Relaxed structures: RbGaHf2O6

One point defect at a time was put into RbGaHf2O6: O vacancy (4-fold site); Ga-on-Hf antisite. The perfect cell has 30 atoms. Its lattice was held, and the atoms relaxed.

RbGaHf2O6 (P4/mmm), relaxed in r2SCAN (VASP):
{"group": "P4/mmm", "cell": {"a": 5.97, "c": 4.044}, "sites": [["Ga", "1a", 0, 0, 0], ["Hf", "2f", 0, 0.5, 0], ["O", "2e", 0, 0.5, 0.5], ["O", "4j", 0.2265, 0.2265, 0], ["Rb", "1d", 0.5, 0.5, 0.5]]}

A neutral O vacancy (4-fold site) in RbGaHf2O6 (P4/mmm), 30-atom cell, relaxed in r2SCAN (VASP):
29
Lattice="5.97 0 4.0436 0 5.97 4.0436 -5.97 -5.97 4.0436" pbc="T T T"
O 0.011 2.948 2.015
O 1.407 -1.327 3.881
Ga -0.003 -0.006 3.929
O 1.411 1.319 3.923
O -4.567 -4.608 4.009
O -1.348 -1.355 3.98
O -1.349 1.342 3.991
Hf -0.011 3.038 4.034
Hf 3.035 -0.01 4.239
O -2.846 -0.016 6.035
Rb -2.998 -2.96 6.055
Rb 2.98 -2.98 6.066
O 0.026 -2.878 6.067
O 2.978 -0.012 6.091
O -0.024 2.902 6.051
Rb 2.956 2.945 6.066
O -1.436 -4.616 7.918
Hf -2.956 0.002 7.884
O 4.519 4.58 7.94
Hf -0.007 -2.974 8.089
O -4.571 -1.338 8.09
Hf 2.915 0.003 8.085
Hf -0.019 2.914 8.081
O 1.36 -1.357 8.197
O 1.399 1.387 8.196
O -1.457 -1.36 8.311
O -1.443 1.364 8.299
Ga -0.02 -0.051 8.96
Ga 0.033 0.042 11.357

A neutral O vacancy (4-fold site) in RbGaHf2O6 (P4/mmm), 30-atom cell, relaxed in PBEsol (VASP):
29
Lattice="5.9551 0 4.0435 0 5.9551 4.0435 -5.9551 -5.9551 4.0435" pbc="T T T"
O 1.404 -1.329 3.879
Ga -0.005 -0.005 3.926
O 1.409 1.321 3.92
O -4.55 -4.59 4.012
O -1.348 -1.354 3.982
O -1.35 1.344 3.988
Hf -0.01 3.032 4.035
Hf 3.024 -0.011 4.236
O -2.84 -0.023 6.036
O -5.935 -3.005 6.059
Rb -2.993 -2.95 6.052
Rb 2.971 -2.974 6.069
O 0.029 -2.876 6.068
O 2.973 -0.017 6.089
O -0.024 2.891 6.051
Rb 2.949 2.935 6.069
O -1.438 -4.597 7.917
Hf -2.95 0.001 7.887
O 4.499 4.56 7.936
Hf -0.012 -2.969 8.088
O -4.554 -1.34 8.097
Hf 2.908 0.007 8.085
Hf -0.015 2.907 8.082
O 1.354 -1.351 8.19
O 1.417 1.404 8.196
O -1.463 -1.369 8.314
O -1.439 1.361 8.301
Ga -0.025 -0.057 8.961
Ga 0.036 0.045 11.357

A neutral Ga-on-Hf antisite in RbGaHf2O6 (P4/mmm), 30-atom cell, spin-polarized, relaxed in r2SCAN (VASP):
30
Lattice="5.97 0 4.0436 0 5.97 4.0436 -5.97 -5.97 4.0436" pbc="T T T"
O -4.623 -4.592 4.039
Ga 0 0 4.044
Hf 3.011 0.025 4.042
O -1.346 1.352 4.016
O 1.351 1.366 4.026
Hf -0.003 3.002 4.049
O -1.351 -1.366 4.061
O 1.346 -1.352 4.071
Rb 3.046 2.989 6.026
Rb -2.985 -2.985 6.065
O 0.003 -2.981 6.142
Rb 2.925 -2.989 6.105
O -2.959 0.022 6.064
O 2.985 0 6.065
O 0 2.985 6.065
O 2.959 5.948 6.067
O -4.628 -1.35 8.049
Ga 0.009 -5.906 8.064
O -1.341 -4.588 8.075
Ga 0 -2.985 8.087
O -1.347 -1.378 8.092
O 1.341 -1.382 8.1
Ga -0.009 -0.064 8.11
Hf -2.985 0 8.087
Hf 2.959 -0.025 8.089
O 1.338 1.342 8.111
O -1.342 1.35 8.125
Hf 0.003 2.968 8.081
O 4.632 4.628 8.063
O -0.003 -2.989 10.033

A neutral Ga-on-Hf antisite in RbGaHf2O6 (P4/mmm), 30-atom cell, spin-polarized, relaxed in PBEsol (VASP):
30
Lattice="5.9551 0 4.0435 0 5.9551 4.0435 -5.9551 -5.9551 4.0435" pbc="T T T"
O -4.605 -4.587 4.041
Ga 0 0 4.044
Hf 3.003 0.024 4.043
O -1.35 1.35 4.015
O 1.354 1.363 4.027
Hf -0.002 2.993 4.03
O -1.354 -1.363 4.06
O 1.35 -1.35 4.072
Rb 3.034 2.983 6.024
Rb -2.978 -2.978 6.065
O 0.004 -2.974 6.137
Rb 2.921 -2.983 6.107
O -2.952 0.024 6.063
O 2.978 0 6.065
O 0 2.978 6.065
O 2.952 5.931 6.067
O -4.605 -1.356 8.049
Ga 0.009 -5.896 8.068
O -1.345 -4.577 8.076
Ga 0 -2.978 8.087
O -1.35 -1.369 8.09
O 1.345 -1.378 8.098
Ga -0.009 -0.059 8.106
Hf -2.978 0 8.087
Hf 2.952 -0.024 8.088
O 1.341 1.343 8.108
O -1.35 1.356 8.125
Hf 0.002 2.962 8.101
O 4.615 4.613 8.066
O -0.004 -2.981 10.037
